Relaxed crystal structures

BaPb3Br4F4 (P4mm), relaxed in r2SCAN+rVV10:
{"group": "P4mm", "cell": {"a": 4.261, "c": 14.934}, "sites": [["Ba", "1a", 0, 0, 0], ["Pb", "1a", 0, 0, 0.498], ["Pb", "1b", 0.5, 0.5, 0.1972], ["Pb", "1b", 0.5, 0.5, 0.6861], ["Br", "1a", 0, 0, 0.2738], ["Br", "1a", 0, 0, 0.7627], ["Br", "1b", 0.5, 0.5, 0.4214], ["Br", "1b", 0.5, 0.5, 0.9125], ["F", "2c", 0.5, 0, 0.1019], ["F", "2c", 0.5, 0, 0.592]]}

TlPbF3 (R3c), relaxed in r2SCAN+rVV10:
{"group": "R3c", "cell": {"a": 6.748, "c": 14.542}, "sites": [["Tl", "6a", 0, 0, 0.28], ["Pb", "6a", 0, 0, 0.0324], ["F", "18b", 0.4432, 0.0663, 0.2533]]}

TlPbF3 (R-3c), relaxed in r2SCAN+rVV10:
{"group": "R-3c", "cell": {"a": 6.712, "c": 15.489}, "sites": [["Tl", "6a", 0, 0, 0.25], ["Pb", "6b", 0, 0, 0], ["F", "18e", 0.3985, 0, 0.25]]}

CsTlPb2F6 (R3), relaxed in r2SCAN+rVV10:
{"group": "R3", "cell": {"a": 6.821, "c": 15.164}, "sites": [["Cs", "3a", 0, 0, 0.268], ["Tl", "3a", 0, 0, 0.7803], ["Pb", "3a", 0, 0, 0.0229], ["Pb", "3a", 0, 0, 0.5271], ["F", "9b", 0.4605, 0.0657, 0.2479], ["F", "9b", 0.9559, 0.5545, 0.7624]]}

CsPbF3 (Pnma), relaxed in r2SCAN+rVV10:
{"group": "Pnma", "cell": {"a": 6.721, "b": 9.539, "c": 6.797}, "sites": [["Cs", "4c", 0.0184, 0.25, 0.9967], ["Pb", "4b", 0, 0, 0.5], ["F", "4c", 0.4893, 0.25, 0.0612], ["F", "8d", 0.277, 0.0322, 0.7235]]}

Tl2PbF6 (P-3m1), relaxed in r2SCAN+rVV10:
{"group": "P-3m1", "cell": {"a": 6.092, "c": 4.685}, "sites": [["Pb", "1a", 0, 0, 0], ["Tl", "2d", "1/3", "2/3", 0.6959], ["F", "6i", 0.1656, 0.8344, 0.2406]]}

TlPbF3 (Pnma), relaxed in r2SCAN+rVV10:
{"group": "Pnma", "cell": {"a": 6.307, "b": 4.093, "c": 14.307}, "sites": [["Tl", "4c", 0.3146, 0.25, 0.6962], ["Pb", "4c", 0.2476, 0.25, 0.4438], ["F", "4c", 0.1205, 0.25, 0.038], ["F", "4c", 0.3677, 0.25, 0.2942], ["F", "4c", -0.0892, 0.25, 0.6225]]}

Tl2PbSnF6 (R3), relaxed in r2SCAN+rVV10:
{"group": "R3", "cell": {"a": 6.757, "c": 14.481}, "sites": [["Tl", "3a", 0, 0, 0.28], ["Tl", "3a", 0, 0, 0.7786], ["Sn", "3a", 0, 0, 0.0318], ["Pb", "3a", 0, 0, 0.5308], ["F", "9b", 0.4591, 0.074, 0.268], ["F", "9b", 0.9224, 0.567, 0.7553]]}

Pb2XeI2F2 (I4/mmm), relaxed in r2SCAN+rVV10:
{"group": "I4/mmm", "cell": {"a": 4.193, "c": 24.458}, "sites": [["Xe", "2a", 0, 0, 0], ["Pb", "4e", 0, 0, 0.1912], ["I", "4e", 0, 0, 0.3733], ["F", "4d", 0, 0.5, 0.25]]}
